Relaxed structures: P63mc MoN(11-20) on P63/mmc Pr(0001)

2 cells of MoN(11-20) on 9 of Pr(0001), with [1-101] along [11-20]; the film is strained by −0.8% and −2.5% in the plane and +2.0% along its normal. The learned potential PET-MAD placed the film on the substrate, for up to three pairs of terminations. DFT then relaxed up to 6 Å on each side of the interface, with the rest of the substrate held and the rest of the film rigid, and the same atoms of each slab alone.

The strained slab of P63mc MoN(11-20) alone (80 Mo and 80 N atoms), relaxed in r2SCAN+rVV10:
160
Lattice="11.1815 0 0 -5.5907 9.6834 0 0 0 26.88" pbc="T T F"
N 9.27 0.057 6.925
N 5.238 0.962 6.931
N 2.284 2.469 6.928
N -1.749 3.375 6.923
N 6.475 4.899 6.925
N 2.443 5.804 6.931
N -0.511 7.311 6.928
N -4.544 8.217 6.923
Mo 7.343 0.497 7.143
Mo 1.699 0.588 7.14
Mo 5.832 2.849 7.138
Mo 0.171 2.931 7.143
Mo 4.548 5.339 7.143
Mo -1.096 5.43 7.14
Mo 3.036 7.691 7.138
Mo -2.624 7.772 7.143
Mo 2.366 4.135 8.046
Mo -0.429 8.977 8.046
Mo 7.953 4.133 8.051
Mo 5.158 8.974 8.051
N 0.265 1.253 8.383
Mo 3.762 1.712 8.415
Mo 9.354 1.713 8.407
N 7.262 2.173 8.386
N 4.41 3.754 8.374
N 0.319 4.512 8.374
N -2.53 6.094 8.383
Mo 0.967 6.554 8.415
Mo 6.559 6.555 8.407
N 4.466 7.015 8.386
N 1.615 8.596 8.375
N -2.476 9.354 8.374
N 9.432 0.008 9.767
Mo 1.74 0.546 9.803
Mo 7.327 0.545 9.806
N 5.2 0.789 9.765
N 2.325 2.638 9.764
Mo 0.195 2.883 9.808
Mo 5.786 2.883 9.803
N -1.908 3.42 9.766
N 6.636 4.85 9.767
Mo -1.056 5.388 9.803
Mo 4.532 5.387 9.806
N 2.404 5.631 9.765
N -0.471 7.479 9.764
Mo -2.6 7.724 9.808
Mo 2.99 7.725 9.803
N -4.703 8.261 9.766
Mo 3.764 1.713 11.084
Mo 9.353 1.713 11.081
Mo 0.968 6.555 11.084
Mo 6.558 6.555 11.081
N 0.31 1.326 11.257
N 7.213 2.101 11.258
N 4.492 3.76 11.257
N 0.235 4.513 11.256
N -2.485 6.167 11.257
N 4.417 6.943 11.258
N 1.696 8.601 11.257
N -2.561 9.354 11.256
Mo 2.365 4.132 11.364
Mo 7.955 4.133 11.377
Mo -0.431 8.974 11.364
Mo 5.16 8.975 11.377
N 9.304 0.238 12.712
Mo 1.576 0.424 12.709
Mo 7.128 0.462 12.714
N 5.058 1.006 12.712
N 2.467 2.406 12.71
Mo 0.394 2.973 12.709
Mo 5.936 3.002 12.71
N -1.77 3.19 12.712
N 6.508 5.08 12.712
Mo -1.219 5.266 12.709
Mo 4.333 5.303 12.714
N 2.263 5.847 12.712
N -0.328 7.248 12.71
Mo -2.402 7.815 12.709
Mo 3.14 7.844 12.71
N -4.565 8.031 12.712
Mo 2.367 4.126 14.028
Mo 7.965 4.132 14.019
Mo -0.429 8.968 14.028
Mo 5.169 8.974 14.019
N 0.288 1.326 14.178
N 7.229 2.108 14.167
N 4.481 3.744 14.171
N 0.239 4.528 14.179
N -2.507 6.167 14.178
N 4.434 6.949 14.167
N 1.685 8.586 14.171
N -2.556 9.369 14.179
Mo 3.773 1.712 14.324
Mo 9.357 1.707 14.32
Mo 6.561 6.549 14.32
Mo 0.978 6.553 14.324
N 9.433 0.009 15.614
N 5.197 0.791 15.62
N 2.33 2.63 15.618
N -1.909 3.411 15.616
N 6.638 4.851 15.614
N 2.401 5.633 15.62
N -0.466 7.471 15.618
N -4.704 8.253 15.616
Mo 7.345 0.54 15.655
Mo 1.738 0.556 15.666
Mo 0.182 2.885 15.661
Mo 5.784 2.867 15.655
Mo -1.057 5.398 15.666
Mo 4.549 5.382 15.655
Mo -2.613 7.726 15.661
Mo 2.989 7.708 15.655
Mo 3.76 1.712 16.973
Mo 9.351 1.709 16.972
Mo 0.965 6.554 16.973
Mo 6.556 6.551 16.972
N 0.296 1.318 17.111
N 7.221 2.109 17.107
N 4.481 3.756 17.108
Mo 2.363 4.13 17.109
Mo 7.956 4.131 17.105
N 0.245 4.511 17.111
N -2.499 6.16 17.111
N 4.426 6.95 17.107
N 1.686 8.598 17.108
Mo -0.432 8.972 17.109
Mo 5.161 8.973 17.105
N -2.551 9.353 17.111
N 9.336 0.121 18.492
N 5.146 0.928 18.494
N 2.377 2.49 18.496
N -1.813 3.297 18.493
N 6.541 4.963 18.492
N 2.35 5.77 18.494
N -0.418 7.332 18.496
N -4.609 8.139 18.493
Mo 1.652 0.499 18.626
Mo 7.249 0.494 18.634
Mo 0.279 2.933 18.633
Mo 5.871 2.927 18.628
Mo -1.144 5.341 18.626
Mo 4.454 5.335 18.634
Mo -2.516 7.775 18.633
Mo 3.075 7.769 18.628
Mo 2.35 4.138 19.728
Mo 7.957 4.142 19.723
Mo -0.445 8.98 19.728
Mo 5.162 8.983 19.723
Mo 3.768 1.725 19.772
Mo 9.341 1.715 19.773
Mo 0.973 6.567 19.772
Mo 6.546 6.557 19.773
N 0.171 1.258 19.967
N 7.349 2.172 19.964
N 4.367 3.675 19.965
N 0.355 4.598 19.964
N -2.624 6.1 19.967
N 4.553 7.013 19.964
N 1.572 8.517 19.965
N -2.44 9.44 19.964
